Relaxed structures: I4/mcm Ta2Si(101) on P42/nmc ZrO2(001)

4 cells of Ta2Si(101) on 8 of ZrO2(001), with [1-1-1] along [110]; the film is strained by +4.5% and +1.1% in the plane and −1.6% along its normal. The learned potential PET-MAD placed the film on the substrate, for up to three pairs of terminations. DFT then relaxed up to 6 Å on each side of the interface, with the rest of the substrate held and the rest of the film rigid, and the same atoms of each slab alone.

The interface (112 O, 24 Si, 48 Ta and 56 Zr atoms), relaxed in r2SCAN+rVV10:
240
Lattice="3.5958 3.5958 0 -14.3834 14.3834 0 0 0 43.2" pbc="T T F"
O -1.817 3.603 7.064
O 1.779 3.603 7.064
O -5.412 7.199 7.064
O -1.817 7.199 7.064
O -9.008 10.795 7.064
O -5.412 10.795 7.064
O -12.604 14.391 7.064
O -9.008 14.391 7.064
Zr 1.781 1.804 8.012
Zr -1.815 5.4 8.012
Zr 1.781 5.4 8.012
Zr -5.41 8.995 8.012
Zr -1.815 8.995 8.012
Zr -9.006 12.591 8.012
Zr -5.41 12.591 8.012
Zr -9.006 16.187 8.012
O -0.016 1.808 8.949
O -3.612 5.404 8.949
O -0.016 5.404 8.949
O -7.208 9 8.949
O -3.612 9 8.949
O -10.804 12.596 8.949
O -7.208 12.596 8.949
O -10.804 16.191 8.949
O -1.815 3.605 9.681
O 1.781 3.605 9.681
O -5.41 7.201 9.681
O -1.815 7.201 9.681
O -9.006 10.796 9.681
O -5.41 10.796 9.681
O -12.602 14.392 9.681
O -9.006 14.392 9.681
Zr -0.019 3.597 10.652
Zr 3.577 3.597 10.652
Zr -3.615 7.193 10.652
Zr -0.019 7.193 10.652
Zr -7.211 10.789 10.652
Zr -3.615 10.789 10.652
Zr -10.806 14.385 10.652
Zr -7.211 14.385 10.652
O -0.006 1.799 11.657
O -3.602 5.395 11.657
O -0.006 5.395 11.657
O -7.198 8.991 11.657
O -3.602 8.991 11.657
O -10.794 12.587 11.657
O -7.198 12.587 11.657
O -10.794 16.183 11.657
O -1.799 3.596 12.262
O 1.796 3.596 12.262
O -5.395 7.192 12.262
O -1.8 7.192 12.262
O -8.991 10.788 12.262
O -5.395 10.788 12.262
O -12.587 14.384 12.262
O -8.991 14.384 12.262
Zr -1.798 1.798 13.271
Zr 1.798 1.798 13.271
Zr -5.394 5.394 13.271
Zr -1.798 5.394 13.271
Zr -8.99 8.99 13.271
Zr -5.394 8.99 13.271
Zr -12.585 12.585 13.271
Zr -8.99 12.585 13.271
O 0 1.798 14.312
O -3.596 5.394 14.312
O 0 5.394 14.312
O -7.192 8.99 14.312
O -3.596 8.99 14.312
O -10.787 12.585 14.312
O -7.192 12.585 14.312
O -10.787 16.181 14.312
O -1.798 3.596 14.831
O 1.798 3.596 14.831
O -5.394 7.192 14.831
O -1.798 7.192 14.831
O -8.99 10.788 14.831
O -5.394 10.787 14.831
O -12.585 14.383 14.831
O -8.99 14.383 14.831
Zr 0 0 15.872
Zr -3.596 3.596 15.872
Zr 0 3.596 15.872
Zr -7.192 7.192 15.872
Zr -3.596 7.192 15.872
Zr -10.787 10.787 15.872
Zr -7.192 10.787 15.872
Zr -10.787 14.383 15.872
O 0 1.798 16.913
O -3.596 5.394 16.913
O 0 5.394 16.913
O -7.192 8.99 16.913
O -3.596 8.99 16.913
O -10.787 12.585 16.913
O -7.192 12.585 16.913
O -10.787 16.181 16.913
O -1.798 3.596 17.431
O 1.798 3.596 17.431
O -5.394 7.192 17.431
O -1.798 7.192 17.431
O -8.99 10.788 17.431
O -5.394 10.787 17.431
O -12.585 14.383 17.431
O -8.99 14.383 17.431
Zr -1.798 1.798 18.472
Zr 1.798 1.798 18.472
Zr -5.394 5.394 18.472
Zr -1.798 5.394 18.472
Zr -8.99 8.99 18.472
Zr -5.394 8.99 18.472
Zr -12.585 12.585 18.472
Zr -8.99 12.585 18.472
O -0.012 1.639 19.446
O -3.577 5.331 19.42
O -7.186 8.895 19.438
O -0.004 5.499 19.529
O -3.61 9.078 19.543
O -10.787 12.46 19.515
O -7.206 12.567 19.539
O -10.775 16.256 19.465
O 1.73 3.583 20.038
O -8.957 10.698 20.038
O -12.539 14.368 20.024
O -1.713 3.619 20.086
O -5.296 7.168 20.126
O -1.82 7.339 20.091
O -5.454 10.824 20.131
O -9.056 14.28 20.133
Zr -0.005 0.056 20.997
Zr -3.57 3.812 21.032
Zr -7.174 7.22 20.968
Zr -7.161 14.224 21.001
Zr -10.854 14.206 21.129
Zr 0.026 3.84 21.15
Zr -3.543 7.403 21.245
Zr -7.237 10.778 21.22
O -3.065 5.559 21.895
O -6.856 8.916 21.943
O 0.195 1.923 21.987
O -10.824 16.147 21.988
O 0.152 5.652 22.12
O -11.152 12.324 22.06
O -7.653 12.618 22.217
O -3.655 9.242 22.273
O 2.03 3.79 22.654
O -9.073 10.517 22.66
O -12.711 14.286 22.665
O -1.697 7.55 22.784
O -1.444 3.75 22.851
O -5.855 10.938 22.916
O -5.046 7.204 22.96
O -9.891 14.18 23.06
Zr -12.476 16.176 23.352
Zr -1.554 5.648 23.624
Zr -1.475 1.938 23.72
Zr -5.61 9.06 23.738
Zr -9.546 12.301 23.743
Zr -9.207 16.008 23.657
Zr -5.512 5.583 24.028
Zr -6.043 12.624 23.982
O -7.617 14.655 24.153
O -7.606 8.635 24.313
O -3.445 5.24 24.353
O 0.407 2.456 24.516
O 0.29 5.612 24.664
O -10.945 16.567 24.817
O -3.788 9.443 24.922
O -7.899 12.224 24.983
Ta -7.276 7.777 26.119
Ta -7.974 14.106 26.119
Ta 1.704 2.34 26.212
Ta -3.113 5.277 26.282
Si -10.748 13.145 26.274
Si -1.815 7.473 26.424
Si -6.231 10.284 26.443
Si -0.87 1.179 26.495
Ta -13.412 13.578 26.629
Ta 0.054 5.589 26.66
Ta -4.358 8.308 26.709
Ta -8.75 11.17 26.768
Ta -1.184 3.333 27.998
Ta -5.569 5.994 28.029
Ta -6.368 12.401 28.047
Ta -11.001 15.069 28.077
Si -4.569 10.363 28.327
Si -9.025 13.175 28.31
Si 0.74 1.317 28.366
Si -3.752 4.035 28.411
Ta 2.019 3.612 28.727
Ta -6.879 9.065 28.717
Ta -11.295 11.837 28.665
Ta -2.432 6.357 28.775
Ta 0.208 5.542 29.921
Ta -4.282 8.28 29.917
Ta -8.73 11.018 29.901
Ta -13.274 13.633 29.909
Si -2.096 4.24 30.285
Si -6.569 6.956 30.272
Si -7.445 13.292 30.263
Si -11.998 15.929 30.294
Ta -0.178 2.344 30.603
Ta -4.67 5.053 30.644
Ta -5.529 11.34 30.582
Ta -10.024 14.032 30.58
Ta 2.135 3.709 31.839
Ta -2.36 6.406 31.839
Ta -6.854 9.103 31.839
Ta -11.349 11.8 31.839
Si -0.476 4.46 32.2
Si -4.97 7.157 32.2
Si -9.465 9.854 32.2
Si -10.364 16.147 32.2
Ta -2.803 3.167 32.564
Ta -3.702 9.46 32.564
Ta -8.197 12.156 32.564
Ta -12.691 14.853 32.564
Ta -0.138 2.339 33.756
Ta -4.633 5.036 33.756
Ta -5.532 11.329 33.756
Ta -10.027 14.026 33.756
Si 1.179 4.641 34.075
Si -3.316 7.337 34.075
Si -7.811 10.034 34.075
Si -12.305 12.731 34.075
Ta -1.464 5.365 34.477
Ta -5.959 8.062 34.477
Ta -10.454 10.759 34.477
Ta -11.353 17.052 34.477
Ta -2.791 3.165 35.549
Ta -3.69 9.458 35.549
Ta -8.185 12.154 35.549
Ta -12.68 14.851 35.549
Ta 0.237 3.501 36.123
Ta -4.258 6.198 36.123
Ta -8.753 8.895 36.123
Ta -9.652 15.187 36.123
Si -0.926 1.186 36.173
Si -1.826 7.478 36.173
Si -6.32 10.175 36.173
Si -10.815 12.872 36.173

The strained slab of I4/mcm Ta2Si(101) alone (24 Si and 48 Ta atoms), relaxed in r2SCAN+rVV10:
72
Lattice="3.5958 3.5958 0 -14.3834 14.3834 0 0 0 23.04" pbc="T T F"
Si -0.759 1.185 6.578
Ta 1.619 2.509 6.619
Ta -2.892 5.221 6.62
Si -1.658 7.477 6.577
Ta -7.37 7.902 6.619
Si -6.153 10.174 6.578
Si -10.647 12.871 6.577
Ta -8.287 14.211 6.62
Ta 0.21 5.495 7.169
Ta -4.281 8.194 7.169
Ta -8.779 10.889 7.169
Ta -13.271 13.587 7.17
Ta -1.083 3.297 8.247
Ta -5.576 5.995 8.248
Ta -6.477 12.287 8.248
Ta -10.97 14.985 8.247
Si 0.771 1.319 8.655
Si -3.723 4.015 8.654
Si -4.623 10.309 8.655
Si -9.117 13.005 8.654
Ta 2.095 3.598 9.001
Ta -2.401 6.296 9.003
Ta -6.895 8.991 9.001
Ta -11.391 11.69 9.003
Ta 0.246 5.505 10.185
Ta -4.249 8.203 10.185
Ta -8.743 10.899 10.185
Ta -13.239 13.596 10.185
Si -2.06 4.186 10.551
Si -6.555 6.883 10.551
Si -7.454 13.175 10.551
Si -11.949 15.872 10.551
Ta -0.139 2.282 10.898
Ta -4.632 4.979 10.899
Ta -5.533 11.272 10.898
Ta -10.026 13.968 10.899
Ta 2.143 3.645 12.118
Ta -2.352 6.342 12.118
Ta -6.847 9.039 12.118
Ta -11.342 11.736 12.118
Si -0.468 4.396 12.479
Si -4.963 7.093 12.479
Si -9.458 9.79 12.479
Si -10.357 16.083 12.479
Ta -2.795 3.103 12.844
Ta -3.694 9.396 12.844
Ta -8.189 12.092 12.844
Ta -12.684 14.789 12.844
Ta -0.131 2.275 14.035
Ta -4.626 4.972 14.035
Ta -5.524 11.265 14.035
Ta -10.019 13.962 14.035
Si 1.186 4.577 14.354
Si -3.308 7.273 14.354
Si -7.803 9.97 14.354
Si -12.298 12.667 14.354
Ta -1.457 5.301 14.757
Ta -5.952 7.998 14.757
Ta -10.446 10.695 14.757
Ta -11.345 16.988 14.757
Ta -2.784 3.101 15.828
Ta -3.683 9.394 15.828
Ta -8.177 12.09 15.828
Ta -12.672 14.787 15.828
Ta 0.244 3.437 16.403
Ta -4.25 6.134 16.403
Ta -8.745 8.831 16.403
Ta -9.644 15.123 16.403
Si -0.919 1.122 16.452
Si -1.818 7.414 16.452
Si -6.313 10.111 16.452
Si -10.808 12.808 16.452
